Relaxed structures from a DFT study of Sn on Ge's site in free-standing monolayer GeS (puckered)

They can include metastable forms and reference structures, such as a clean host or a free molecule. Learned potentials proposed many of the starting structures, and made any amorphous part.

A slab (Ge49S50Sn, charge -2), relaxed in rev-vdW-DF2:
100
Lattice="18.3517 0 0 0 21.881 0 0 0 19" pbc="T T F"
Ge 11.027 17.48 7.841
Ge 14.684 17.477 7.837
Ge 3.675 13.15 7.893
Ge 18.339 13.133 7.87
Ge 7.355 13.157 7.883
Ge 11.02 13.168 7.864
Ge 14.657 13.15 7.856
Ge 18.345 17.534 7.903
Ge 7.364 17.553 7.912
Ge 11 8.699 8.009
Ge 14.645 8.717 7.999
Ge 3.677 8.78 8.001
Ge 7.374 8.756 8.01
Ge 18.3 8.782 7.985
S 9.177 15.831 8.02
S 12.866 15.773 7.99
S 16.535 15.836 8.034
Ge 3.675 17.585 7.974
Ge 11.023 21.845 8.011
Ge 14.681 21.861 8.008
Ge 18.341 0.008 8.125
Ge 3.668 4.362 8.148
S 1.842 11.497 8.122
S 5.505 11.506 8.131
S 9.172 11.507 8.113
S 12.838 11.485 8.095
S 16.513 11.488 8.097
S 1.841 15.894 8.098
S 5.501 15.904 8.095
S 9.233 20.153 8.104
S 12.858 20.208 8.144
S 16.486 20.187 8.115
Ge 7.371 21.853 8.138
Ge 10.934 4.32 8.202
Ge 14.716 4.338 8.178
Ge 0.032 4.355 8.211
S 1.833 20.219 8.247
S 5.511 20.193 8.229
Ge 3.677 0.014 8.279
Ge 7.253 4.284 8.292
S 9.157 7.078 8.325
S 12.827 7.059 8.306
S 16.502 7.11 8.295
S 1.81 7.178 8.265
S 5.522 7.16 8.306
S 12.834 2.731 8.373
S 16.558 2.714 8.444
S 9.106 2.679 8.494
S 1.883 2.788 8.602
S 5.387 2.728 8.704
S -0.002 13.693 10.211
S 3.671 13.716 10.236
S 7.342 13.721 10.221
S 11.015 13.716 10.201
S 14.684 13.694 10.195
S 11.044 17.927 10.183
S 14.683 17.945 10.183
S 3.668 9.394 10.336
S 7.353 9.403 10.337
S 11.008 9.381 10.32
S 14.662 9.38 10.315
S 18.331 9.4 10.318
S 3.663 17.999 10.339
S 7.39 17.983 10.256
S 18.311 17.992 10.257
S 11.05 0.409 10.393
S 14.663 0.432 10.387
Ge 16.512 15.347 10.398
Ge 1.828 15.359 10.44
Ge 5.511 15.38 10.44
Ge 9.181 15.387 10.39
Ge 12.849 15.371 10.366
S 7.447 0.188 10.483
S 18.28 0.302 10.468
S 10.989 4.936 10.53
S 0.005 5.038 10.527
S 14.682 4.952 10.508
S 3.644 5.158 10.462
Ge 1.824 11.041 10.491
Ge 5.511 11.045 10.498
Ge 9.19 11.046 10.482
Ge 12.836 11.031 10.466
Ge 16.491 11.041 10.467
Ge 12.849 19.54 10.48
Ge 9.155 19.688 10.475
Ge 16.525 19.68 10.472
S 7.308 5.003 10.591
Ge 1.804 6.766 10.641
Ge 1.821 19.66 10.582
Ge 5.496 19.705 10.588
S 3.727 0.087 10.662
Ge 12.847 2.05 10.688
Ge 9.161 6.603 10.704
Ge 12.833 6.569 10.678
Ge 16.501 6.637 10.672
Ge 5.515 6.734 10.683
Ge 9.097 1.899 10.799
Ge 16.585 1.975 10.763
Ge 5.047 2.191 11.035
Sn 2.19 2.356 11.163
